Relaxed structures from a DFT study of these cases:
- a Si dangling bond (backed by two O and one Ge) with added H near the interface of SiO2 on Ge(001)
- a Si dangling bond (backed by two O and one Ge) near the interface of SiO2 on Ge(001)

They can include metastable forms and reference structures, such as a clean host or a free molecule. Learned potentials proposed many of the starting structures, and made any amorphous part.

A periodic cell (Ge96H5O71Si30, charge -1), relaxed in r2SCAN:
202
Lattice="11.3532 0 0 0 11.3532 0 -0.0758 -0.4005 28.642" pbc="T T T"
O 11.334 5.695 0.359
O 5.648 11.209 0.364
Ge 9.817 10.107 0.651
Ge 6.939 6.863 0.797
Ge 10.271 4.376 0.886
Ge 3.644 3.69 1.038
Ge 4.509 10.044 1.048
Ge 6.695 1.111 1.053
Ge 2.003 1.849 1.09
Ge 1.133 6.789 1.147
Ge 8.429 5.464 2.159
Ge 11.169 8.575 2.159
Ge 0.061 2.739 2.293
Ge 5.657 8.333 2.312
Ge 8.438 11.273 2.284
Ge 5.457 2.728 2.359
Ge 2.708 5.462 2.427
Ge 2.857 11.3 2.364
Ge 9.814 7.02 3.589
Ge 1.33 9.851 3.638
Ge 9.91 1.328 3.655
Ge 7.018 4.111 3.657
Ge 4.19 6.935 3.706
Ge 7.093 9.771 3.725
Ge 4.224 1.27 3.882
Ge 1.32 4.115 3.886
Ge 8.464 2.716 5.071
Ge 5.628 5.533 5.121
Ge 11.225 5.627 5.118
Ge 2.745 8.403 5.056
Ge 8.474 8.359 5.145
Ge 11.299 11.248 5.111
Ge 2.775 2.694 5.245
Ge 5.676 11.182 5.184
Ge 7.102 1.291 6.543
Ge 9.821 4.172 6.516
Ge 1.344 7.016 6.528
Ge 4.173 9.773 6.526
Ge 9.895 9.803 6.544
Ge 1.333 1.28 6.599
Ge 4.219 4.133 6.59
Ge 7.027 6.958 6.551
Ge 11.235 2.739 7.932
Ge 2.757 5.578 7.943
Ge 5.658 2.686 7.964
Ge 8.43 5.55 7.989
Ge 5.591 8.364 7.952
Ge 11.3 8.407 7.991
Ge 2.759 11.178 7.966
Ge 8.48 11.215 7.967
Ge 4.252 1.196 9.334
Ge 1.276 4.184 9.331
Ge 9.887 1.295 9.376
Ge 7.034 4.129 9.417
Ge 4.195 6.959 9.394
Ge 9.854 6.98 9.407
Ge 1.336 9.83 9.437
Ge 7.025 9.784 9.362
H 4.029 3.96 9.454
Ge 3.114 3.03 10.451
Ge -0.006 -0.005 10.847
Ge 8.47 2.694 10.793
Ge 5.639 5.576 10.839
Ge 11.264 5.551 10.821
Ge 2.799 8.402 10.791
Ge 8.45 8.429 10.811
Ge 5.615 11.162 10.812
Ge 1.529 1.462 12.143
Ge 7.046 1.256 12.191
Ge 9.896 4.067 12.241
Ge 1.387 6.987 12.186
Ge 7.032 7.01 12.245
Ge 9.86 9.921 12.171
Ge 4.267 4.141 12.281
Ge 4.176 9.798 12.276
Ge 11.309 8.508 13.498
Ge 2.705 -0.127 13.644
Ge 5.662 2.636 13.637
Ge 2.793 5.538 13.615
Ge 8.455 5.516 13.571
Ge 8.421 -0.107 13.701
Ge -0.024 2.649 13.681
Ge 5.577 8.384 13.712
Ge 9.935 7 14.806
Ge 4.17 1.258 15.04
Ge 7.098 4.064 15.015
Ge 1.316 4.209 15.066
Ge 4.138 6.959 15.123
Ge 1.362 9.765 15.114
Ge 6.982 9.802 15.143
Ge 9.863 1.284 15.165
Ge 0.381 6.186 16.207
Ge 3.045 3.014 16.291
Ge 5.491 5.3 16.336
Ge 8.703 8.47 16.264
Ge 2.234 7.859 16.375
Ge 5.533 -0.107 16.529
Ge 8.809 3.062 16.453
Ge 11.02 10.91 16.502
H 9.885 4.131 16.637
O 4.225 4.197 16.908
O 9.954 9.548 16.863
O 6.636 0.985 17.388
O 2.444 2.337 17.835
O 6.468 5.679 17.791
O 10.849 6.069 17.766
O 8.261 7.666 17.772
H 2.517 8.183 17.841
O 4.596 10.438 17.836
O 5.687 8.081 18.145
O 11.301 -0.01 18.218
O 8.368 2.721 18.154
Si 6.935 7.081 18.456
Si 7.037 1.942 18.628
O 1.25 4.508 18.741
Si 5.166 9.388 18.933
O 5.862 2.978 18.99
Si 2.209 3.275 19.122
Si 0.134 5.59 19.164
O 8.947 10.61 19.337
Si 10.553 10.741 19.523
O 3.552 3.942 19.697
O 6.411 9.994 19.743
O 0.816 6.865 19.9
O 11.051 9.248 19.896
O 7.263 1.109 19.992
O 4.05 8.911 19.985
Si 5.069 3.745 20.143
O 10.377 4.909 20.107
O 7.272 7.014 20.064
Si 7.631 10.911 20.213
O 1.59 2.411 20.344
O 5.597 5.217 20.464
O 10.854 0.365 20.78
Si 0.491 8.185 20.777
O 9.551 2.623 21.214
Si 6.88 5.875 21.155
Si 9.568 4.238 21.322
O 8.058 4.783 21.29
O 1.852 8.883 21.319
Si 3.394 8.404 21.361
O 3.371 6.778 21.474
O 5.13 2.977 21.572
O 1.669 4.553 21.843
O 7.874 10.635 21.783
Si 10.444 1.448 21.897
Si 1.613 2.906 21.889
O 11.054 7.676 22.107
Si 2.669 5.695 22.466
O 0.364 2.172 22.579
O 4.176 9.075 22.612
O 2.887 2.432 22.748
O 10.304 4.609 22.723
O 6.475 6.381 22.654
Si 4.257 3.274 22.904
O 9.667 0.68 23.094
O 3.872 4.837 23.148
Si 8.181 0.064 23.163
O 7.169 1.305 23.382
O 1.772 6.584 23.483
O 4.855 0.145 23.558
Si 0.366 7.404 23.566
Si 4.341 10.012 23.922
O 8.328 5.362 24.145
Si 5.795 1.276 24.226
O 5.093 2.725 24.151
Si 9.913 5.151 24.188
Si 7.05 6.321 24.178
O 0.621 8.844 24.24
O 7.959 10.373 24.373
O 10.692 6.54 24.457
O 7.518 7.811 24.558
O 2.897 10.195 24.61
O 5.479 9.397 24.91
Si 7.08 9.25 25.133
Si 1.623 9.503 25.308
O 10.221 4.128 25.406
O 6.122 5.719 25.386
O 6.095 1.001 25.799
O 8.301 2.433 26.059
O 2.203 8.321 26.25
O 0.785 10.575 26.195
Si 9.203 3.679 26.588
H 9.651 7.965 26.619
O 7.491 9.295 26.707
Si 6.881 2.046 26.76
O 6.012 3.432 26.843
Si 6.532 4.973 26.791
O 8.164 4.904 26.928
Si 8.647 8.516 27.556
Si 2.438 8.354 27.844
Si 0.796 10.857 27.797
O 9.947 3.23 27.939
O 1.661 0.842 28.06
O 5.93 5.745 28.088
O 7.218 1.454 28.206
H 3.92 3.646 28.244
O 3.942 8.812 28.194
O 2.071 6.912 28.429
O 10.727 -0.329 28.541
O 8.059 7.382 28.522
O 1.451 9.508 28.47

A periodic cell (Ge96H5O71Si30, net moment 1 μB), relaxed in r2SCAN:
202
Lattice="11.3532 0 0 0 11.3532 0 -0.0758 -0.4005 28.642" pbc="T T T"
O 11.337 5.694 0.36
O 5.645 11.212 0.362
Ge 9.827 10.112 0.626
Ge 6.935 6.861 0.795
Ge 10.272 4.375 0.876
Ge 6.699 1.11 1.044
Ge 3.652 3.693 1.03
Ge 4.509 10.041 1.036
Ge 2.009 1.851 1.08
Ge 1.137 6.79 1.141
Ge 11.167 8.578 2.15
Ge 8.43 5.464 2.158
Ge 0.062 2.735 2.285
Ge 5.653 8.329 2.311
Ge 8.444 11.265 2.272
Ge 5.46 2.727 2.357
Ge 2.712 5.459 2.422
Ge 2.856 11.298 2.358
Ge 9.909 1.325 3.642
Ge 7.02 4.11 3.65
Ge 9.814 7.023 3.576
Ge 1.328 9.849 3.627
Ge 4.188 6.935 3.701
Ge 7.093 9.77 3.711
Ge 4.223 1.268 3.873
Ge 1.319 4.115 3.874
Ge 8.463 2.714 5.067
Ge 5.628 5.532 5.119
Ge 11.222 5.628 5.112
Ge 2.743 8.403 5.055
Ge 8.474 8.359 5.142
Ge 11.301 11.25 5.107
Ge 2.776 2.695 5.243
Ge 5.677 11.18 5.18
Ge 7.101 1.289 6.535
Ge 9.822 4.17 6.506
Ge 1.341 7.015 6.519
Ge 7.028 6.957 6.543
Ge 4.175 9.771 6.518
Ge 9.895 9.804 6.533
Ge 1.336 1.28 6.591
Ge 4.22 4.134 6.583
Ge 11.233 2.738 7.931
Ge 2.755 5.578 7.946
Ge 5.657 2.685 7.966
Ge 8.432 5.549 7.988
Ge 5.592 8.364 7.955
Ge 11.298 8.406 7.991
Ge 2.762 11.176 7.966
Ge 8.479 11.214 7.97
Ge 4.252 1.194 9.331
Ge 1.272 4.184 9.325
Ge 9.887 1.294 9.371
Ge 7.033 4.131 9.411
Ge 4.195 6.958 9.389
Ge 9.851 6.983 9.401
Ge 1.334 9.829 9.429
Ge 7.024 9.785 9.359
H 4.028 3.958 9.459
Ge 3.11 3.031 10.457
Ge 8.471 2.696 10.799
Ge 5.64 5.577 10.846
Ge 11.265 5.556 10.822
Ge 2.798 8.403 10.796
Ge 8.45 8.43 10.819
Ge 5.614 11.164 10.821
Ge -0.007 -0.006 10.853
Ge 1.528 1.46 12.141
Ge 7.048 1.258 12.19
Ge 9.899 4.073 12.235
Ge 1.386 6.989 12.185
Ge 7.029 7.012 12.247
Ge 9.859 9.922 12.173
Ge 4.268 4.142 12.281
Ge 4.173 9.799 12.277
Ge 11.309 8.509 13.513
Ge 2.794 5.542 13.624
Ge 8.454 5.514 13.581
Ge 2.699 -0.125 13.656
Ge 8.421 -0.104 13.714
Ge 5.662 2.635 13.651
Ge -0.022 2.656 13.688
Ge 5.577 8.388 13.723
Ge 9.936 6.996 14.809
Ge 4.171 1.255 15.044
Ge 7.1 4.061 15.021
Ge 1.317 4.214 15.068
Ge 4.137 6.962 15.128
Ge 1.363 9.764 15.126
Ge 6.981 9.807 15.148
Ge 9.865 1.292 15.163
Ge 0.381 6.188 16.221
Ge 3.045 3.014 16.302
Ge 5.494 5.302 16.346
Ge 8.703 8.469 16.272
Ge 2.237 7.862 16.391
Ge 5.533 -0.103 16.546
Ge 8.815 3.069 16.469
Ge 11.02 10.92 16.517
H 9.892 4.137 16.646
O 4.227 4.197 16.907
O 9.951 9.557 16.851
O 6.638 0.999 17.383
O 2.436 2.336 17.835
O 6.476 5.684 17.789
O 10.845 6.061 17.768
O 8.273 7.662 17.775
O 4.597 10.44 17.843
H 2.528 8.185 17.855
O 5.701 8.091 18.132
O 11.289 0.003 18.226
O 8.377 2.717 18.161
Si 6.94 7.086 18.46
Si 7.04 1.943 18.636
O 1.26 4.515 18.731
Si 5.169 9.384 18.939
O 5.87 2.985 18.992
Si 2.205 3.273 19.127
Si 0.137 5.585 19.17
O 8.944 10.602 19.343
Si 10.549 10.741 19.536
O 3.554 3.924 19.698
O 6.408 9.992 19.752
O 0.813 6.866 19.896
O 11.061 9.249 19.885
O 7.261 1.103 19.992
O 4.05 8.889 19.977
Si 5.072 3.746 20.149
O 10.383 4.891 20.103
O 7.271 7.02 20.064
Si 7.631 10.906 20.225
O 1.571 2.414 20.341
O 5.595 5.224 20.452
O 10.849 0.362 20.792
Si 0.493 8.186 20.776
O 9.545 2.618 21.222
Si 6.877 5.875 21.152
Si 9.566 4.233 21.322
O 8.058 4.785 21.277
O 1.855 8.881 21.316
Si 3.394 8.397 21.361
O 3.367 6.771 21.478
O 5.144 2.988 21.581
O 1.666 4.551 21.84
O 7.874 10.636 21.793
Si 10.441 1.446 21.91
Si 1.61 2.904 21.889
O 11.05 7.681 22.102
Si 2.663 5.692 22.472
O 0.363 2.172 22.586
O 6.471 6.376 22.649
O 4.183 9.075 22.603
O 2.892 2.425 22.73
O 10.302 4.612 22.719
Si 4.256 3.274 22.906
O 9.667 0.679 23.107
Si 8.18 0.065 23.175
O 3.864 4.834 23.156
O 7.168 1.306 23.392
O 1.761 6.582 23.484
O 4.857 0.14 23.56
Si 0.357 7.405 23.563
Si 4.341 10.006 23.917
O 8.32 5.35 24.142
Si 5.791 1.274 24.23
O 5.085 2.721 24.157
Si 9.907 5.152 24.184
Si 7.048 6.316 24.172
O 0.612 8.844 24.239
O 7.956 10.371 24.383
O 10.676 6.547 24.452
O 7.52 7.805 24.551
O 2.896 10.187 24.601
O 5.475 9.386 24.907
Si 7.075 9.24 25.129
Si 1.621 9.501 25.3
O 10.221 4.135 25.405
O 6.118 5.719 25.382
O 6.09 1.003 25.806
O 8.295 2.442 26.057
O 2.199 8.319 26.246
O 0.789 10.575 26.192
Si 9.2 3.686 26.581
H 9.635 7.922 26.619
O 7.481 9.273 26.707
Si 6.878 2.052 26.758
Si 6.531 4.977 26.785
O 6.011 3.437 26.853
O 8.163 4.913 26.931
Si 8.643 8.503 27.55
Si 2.441 8.355 27.836
Si 0.808 10.86 27.791
O 9.943 3.233 27.935
O 1.676 0.845 28.054
O 5.932 5.761 28.08
O 7.223 1.46 28.207
H 3.931 3.653 28.239
O 3.948 8.809 28.188
O 2.076 6.914 28.431
O 10.744 -0.317 28.548
O 1.461 9.512 28.47
O 8.066 7.41 28.573

A periodic cell (Ge96H5O71Si30, charge -1), relaxed in r2SCAN:
202
Lattice="11.3532 0 0 0 11.3532 0 -0.0758 -0.4005 28.642" pbc="T T T"
O 11.339 5.694 0.356
O 5.642 11.216 0.361
Ge 9.819 10.107 0.656
Ge 6.922 6.86 0.8
Ge 10.269 4.381 0.883
Ge 3.636 3.694 1.043
Ge 4.505 10.047 1.044
Ge 6.692 1.113 1.054
Ge 1.995 1.85 1.101
Ge 1.132 6.791 1.15
Ge 8.429 5.47 2.152
Ge 11.166 8.576 2.167
Ge 0.049 2.746 2.298
Ge 5.645 8.337 2.315
Ge 8.435 11.275 2.286
Ge 5.454 2.731 2.359
Ge 2.705 5.467 2.434
Ge 2.846 11.287 2.361
Ge 7.03 4.112 3.648
Ge 9.816 7.013 3.589
Ge 9.899 1.333 3.664
Ge 4.167 6.963 3.717
Ge 1.337 9.833 3.655
Ge 7.086 9.774 3.724
Ge 4.216 1.263 3.868
Ge 1.294 4.137 3.887
Ge 8.453 2.716 5.096
Ge 5.643 5.557 5.082
Ge 2.679 8.349 5.12
Ge 8.475 8.362 5.135
Ge 11.298 11.247 5.104
Ge 2.756 2.69 5.209
Ge 11.259 5.686 5.15
Ge 5.666 11.183 5.181
Ge 4.285 4.08 6.49
Ge 9.842 4.191 6.5
Ge 7.033 6.959 6.546
Ge 4.152 9.775 6.508
Ge 9.914 9.785 6.537
Ge 1.335 1.28 6.591
Ge 7.098 1.261 6.568
Ge 1.476 6.834 6.687
Ge 11.246 2.745 7.922
Ge -0.012 8.36 7.929
Ge 5.602 8.396 7.925
Ge 5.655 2.686 7.964
Ge 8.442 5.552 7.98
Ge 2.77 11.203 7.971
Ge 8.501 11.193 7.955
Ge 3.135 5.201 8.303
H 4.096 4.239 9.244
Ge 4.19 1.282 9.377
Ge 9.875 1.312 9.354
Ge 1.288 4.081 9.426
Ge 7.032 4.141 9.402
Ge 4.251 7.041 9.429
Ge 9.867 6.997 9.381
Ge 1.327 9.818 9.393
Ge 7.024 9.799 9.355
Ge 5.605 -0.15 10.786
Ge 11.285 -0.069 10.794
Ge 2.755 2.668 10.822
Ge 8.462 2.7 10.783
Ge 5.632 5.571 10.828
Ge 11.271 5.56 10.804
Ge 2.782 8.428 10.787
Ge 8.424 8.401 10.802
Ge 7.046 1.26 12.185
Ge 4.211 4.1 12.197
Ge 9.893 4.082 12.218
Ge 1.39 6.988 12.178
Ge 9.825 9.887 12.175
Ge 1.362 1.27 12.287
Ge 7.031 6.976 12.262
Ge 4.195 9.804 12.252
Ge 11.306 8.498 13.492
Ge 5.651 2.657 13.601
Ge 2.806 5.535 13.584
Ge 8.466 5.511 13.585
Ge 2.753 -0.174 13.7
Ge 8.408 -0.112 13.697
Ge 11.293 2.684 13.713
Ge 5.583 8.383 13.702
Ge 9.94 6.997 14.813
Ge 4.191 1.281 15.042
Ge 7.083 4.065 15.007
Ge 1.338 4.221 15.06
Ge 4.14 6.956 15.104
Ge 1.347 9.748 15.125
Ge 6.978 9.798 15.145
Ge 9.846 1.275 15.166
Ge 0.384 6.185 16.209
Ge 3.048 3.019 16.295
Ge 5.488 5.308 16.334
Ge 8.703 8.468 16.264
Ge 8.796 3.064 16.442
Ge 2.241 7.847 16.368
Ge 5.538 -0.102 16.533
Ge 11.016 10.914 16.509
H 9.878 4.131 16.606
O 4.219 4.208 16.913
O 9.953 9.55 16.86
O 6.64 0.991 17.39
O 2.439 2.339 17.832
O 6.461 5.691 17.788
O 10.852 6.061 17.763
O 8.267 7.664 17.772
H 2.53 8.176 17.831
O 4.592 10.451 17.837
O 8.379 2.721 18.146
O 5.696 8.102 18.134
O 11.29 -0.001 18.222
Si 6.933 7.092 18.454
Si 7.046 1.947 18.629
O 1.265 4.52 18.738
Si 5.163 9.398 18.933
O 5.876 2.989 18.992
Si 2.21 3.276 19.122
Si 0.139 5.591 19.165
O 8.94 10.601 19.34
Si 10.545 10.743 19.529
O 3.558 3.925 19.701
O 6.398 10.01 19.752
O 0.812 6.872 19.897
O 11.055 9.254 19.895
O 7.274 1.116 19.992
O 4.046 8.905 19.977
Si 5.077 3.746 20.147
O 10.385 4.901 20.104
O 7.262 7.027 20.062
Si 7.629 10.915 20.22
O 1.576 2.416 20.338
O 5.595 5.223 20.462
O 10.841 0.371 20.784
Si 0.491 8.19 20.779
O 9.544 2.629 21.22
Si 6.876 5.884 21.154
Si 9.568 4.245 21.322
O 8.061 4.798 21.279
O 1.853 8.886 21.318
Si 3.394 8.405 21.359
O 3.368 6.779 21.473
O 5.144 2.982 21.577
O 1.666 4.556 21.838
O 7.873 10.641 21.787
Si 10.437 1.454 21.903
Si 1.609 2.909 21.884
O 11.053 7.682 22.107
Si 2.666 5.697 22.466
O 0.361 2.177 22.579
O 4.181 9.079 22.604
O 2.889 2.431 22.73
O 10.304 4.619 22.72
O 6.472 6.389 22.651
Si 4.257 3.275 22.902
O 9.663 0.686 23.1
O 3.868 4.837 23.145
Si 8.177 0.069 23.17
O 7.164 1.309 23.385
O 1.768 6.586 23.481
O 4.853 0.146 23.557
Si 0.363 7.409 23.568
Si 4.339 10.012 23.92
O 8.324 5.367 24.135
Si 5.79 1.277 24.23
O 5.083 2.723 24.154
Si 9.908 5.156 24.187
Si 7.047 6.325 24.177
O 0.617 8.848 24.24
O 7.955 10.375 24.376
O 10.687 6.545 24.456
O 7.515 7.813 24.56
O 2.893 10.194 24.6
O 5.475 9.396 24.908
Si 7.076 9.251 25.138
Si 1.621 9.507 25.309
O 10.215 4.131 25.401
O 6.116 5.718 25.378
O 6.091 1.002 25.801
O 8.295 2.436 26.056
O 2.201 8.324 26.248
O 0.789 10.584 26.193
Si 9.197 3.683 26.585
H 9.636 7.962 26.627
O 7.484 9.298 26.71
Si 6.878 2.049 26.762
O 6.008 3.434 26.84
Si 6.525 4.976 26.787
O 8.158 4.91 26.919
Si 8.637 8.519 27.567
Si 2.436 8.358 27.844
Si 0.794 10.863 27.798
O 9.943 3.237 27.935
O 1.657 0.848 28.067
O 5.92 5.752 28.078
O 7.216 1.458 28.208
H 3.912 3.645 28.249
O 3.941 8.816 28.189
O 2.067 6.916 28.429
O 10.722 -0.326 28.536
O 8.042 7.388 28.532
O 1.449 9.512 28.467

A periodic cell (Ge96H5O71Si30, charge -1), relaxed in r2SCAN:
202
Lattice="11.3532 0 0 0 11.3532 0 -0.0758 -0.4005 28.642" pbc="T T T"
O 11.345 5.693 0.343
O 5.648 11.219 0.35
Ge 9.805 10.115 0.647
Ge 6.949 6.871 0.785
Ge 10.274 4.385 0.881
Ge 6.689 1.12 1.05
Ge 3.619 3.713 1.015
Ge 4.509 10.057 1.037
Ge 1.985 1.868 1.074
Ge 1.127 6.796 1.144
Ge 11.159 8.584 2.147
Ge 8.434 5.477 2.15
Ge 2.853 -0.029 2.341
Ge 0.051 2.749 2.3
Ge 5.432 2.745 2.328
Ge 5.666 8.347 2.297
Ge 8.432 11.282 2.282
Ge 2.704 5.476 2.429
Ge 6.994 4.122 3.615
Ge 9.82 7.025 3.587
Ge 1.326 9.877 3.601
Ge 9.885 1.342 3.658
Ge 4.191 6.962 3.694
Ge 7.093 9.78 3.724
Ge 4.216 1.288 3.87
Ge 1.317 4.128 3.889
Ge 8.411 2.737 5.046
Ge 2.73 8.437 5.024
Ge 5.641 5.554 5.095
Ge 11.218 5.629 5.132
Ge 8.479 8.369 5.143
Ge 11.297 11.256 5.087
Ge 2.774 2.703 5.249
Ge 5.663 11.191 5.176
Ge 7.082 1.288 6.547
Ge 9.807 4.138 6.497
Ge 1.378 7.018 6.512
Ge 4.172 9.78 6.521
Ge 9.911 9.81 6.54
Ge 1.346 1.256 6.587
Ge 4.262 4.133 6.567
Ge 7.038 6.958 6.551
Ge 11.252 2.705 7.899
Ge 2.836 5.585 7.91
Ge 5.602 8.378 7.936
Ge 5.658 2.697 7.981
Ge 8.465 5.562 7.978
Ge 11.3 8.381 7.982
Ge 2.777 11.194 7.974
Ge 8.484 11.222 7.958
Ge 0.634 4.89 8.642
Ge 4.221 1.254 9.383
Ge 9.891 1.312 9.361
Ge 7.057 4.142 9.401
Ge 4.212 6.97 9.381
Ge 9.849 6.993 9.442
Ge 1.349 9.811 9.411
Ge 7.004 9.82 9.35
H 1.957 3.465 10.05
Ge 5.617 -0.152 10.798
Ge 11.29 -0.079 10.805
Ge 8.481 2.702 10.794
Ge 5.618 5.545 10.809
Ge 2.796 8.389 10.79
Ge 8.389 8.44 10.797
Ge 2.876 2.582 10.914
Ge 11.284 5.569 10.855
Ge 7.063 1.26 12.191
Ge 4.256 4.091 12.244
Ge 9.91 4.077 12.237
Ge 1.395 6.988 12.21
Ge 7.007 6.987 12.24
Ge 4.199 9.789 12.247
Ge 9.819 9.887 12.189
Ge 1.368 1.245 12.309
Ge 11.308 8.507 13.507
Ge 5.688 2.652 13.629
Ge 2.819 5.527 13.597
Ge 8.453 5.512 13.568
Ge 8.417 -0.113 13.711
Ge 11.304 2.673 13.726
Ge 5.578 8.373 13.71
Ge 2.763 11.16 13.71
Ge 9.931 6.996 14.805
Ge 4.2 1.276 15.044
Ge 7.101 4.075 15.027
Ge 1.347 4.213 15.066
Ge 4.141 6.95 15.12
Ge 1.347 9.749 15.141
Ge 6.983 9.791 15.149
Ge 9.852 1.271 15.18
Ge 0.376 6.176 16.201
Ge 3.054 3.011 16.302
Ge 5.491 5.304 16.348
Ge 8.708 8.463 16.272
Ge 2.231 7.838 16.373
Ge 5.544 -0.107 16.536
Ge 8.813 3.069 16.455
Ge 11.019 10.912 16.525
H 9.905 4.122 16.633
O 4.224 4.199 16.924
O 9.96 9.543 16.872
O 6.648 0.985 17.392
O 2.444 2.329 17.838
O 6.462 5.688 17.804
O 10.85 6.05 17.76
O 8.274 7.656 17.779
H 2.515 8.158 17.839
O 4.594 10.449 17.839
O 5.705 8.104 18.134
O 11.289 -0.002 18.238
O 8.382 2.72 18.154
Si 6.937 7.09 18.462
Si 7.049 1.944 18.632
O 1.272 4.515 18.734
Si 5.163 9.395 18.935
O 5.875 2.981 18.993
Si 2.21 3.268 19.125
Si 0.141 5.581 19.16
O 8.936 10.595 19.345
Si 10.541 10.736 19.539
O 3.557 3.911 19.714
O 6.392 10.009 19.763
O 0.81 6.864 19.893
O 11.047 9.244 19.9
O 7.274 1.113 19.996
O 4.043 8.893 19.972
O 10.39 4.888 20.101
O 7.26 7.028 20.071
Si 5.079 3.738 20.151
Si 7.626 10.912 20.225
O 1.563 2.413 20.338
O 5.596 5.217 20.463
O 10.836 0.357 20.799
Si 0.488 8.179 20.777
O 9.544 2.622 21.224
Si 6.876 5.879 21.157
Si 9.569 4.237 21.32
O 8.064 4.795 21.276
O 1.85 8.878 21.314
Si 3.391 8.398 21.355
O 3.367 6.772 21.473
O 5.155 2.978 21.583
O 1.664 4.551 21.841
O 7.874 10.64 21.793
Si 10.436 1.448 21.912
Si 1.606 2.904 21.884
O 11.053 7.667 22.106
Si 2.666 5.69 22.467
O 0.362 2.171 22.585
O 4.178 9.076 22.598
O 2.892 2.424 22.721
O 10.304 4.614 22.719
O 6.472 6.379 22.655
Si 4.258 3.268 22.902
O 9.66 0.687 23.113
O 3.868 4.83 23.146
Si 8.174 0.068 23.176
O 7.16 1.307 23.389
O 1.77 6.58 23.484
O 4.852 0.139 23.559
Si 0.362 7.399 23.567
Si 4.336 10.005 23.917
O 8.326 5.358 24.139
Si 5.787 1.271 24.234
O 5.076 2.716 24.16
Si 9.91 5.147 24.188
Si 7.049 6.318 24.18
O 0.613 8.841 24.236
O 7.949 10.371 24.379
O 10.688 6.536 24.458
O 7.517 7.807 24.56
O 2.889 10.187 24.596
O 5.47 9.384 24.904
Si 7.071 9.245 25.136
Si 1.615 9.503 25.303
O 10.22 4.121 25.4
O 6.119 5.714 25.383
O 6.091 0.996 25.805
O 8.3 2.427 26.053
O 2.194 8.324 26.248
O 0.779 10.58 26.183
Si 9.203 3.672 26.584
H 9.659 8.01 26.6
O 7.474 9.294 26.709
Si 6.883 2.043 26.76
O 6.012 3.427 26.841
Si 6.531 4.968 26.79
O 8.163 4.898 26.918
Si 8.645 8.525 27.549
Si 2.434 8.366 27.842
Si 0.784 10.867 27.786
O 9.947 3.229 27.936
O 1.64 0.859 28.045
O 5.931 5.741 28.086
O 7.229 1.456 28.206
H 3.888 3.677 28.223
O 3.939 8.827 28.183
O 2.074 6.925 28.434
O 10.712 -0.325 28.524
O 8.075 7.355 28.481
O 1.447 9.522 28.462
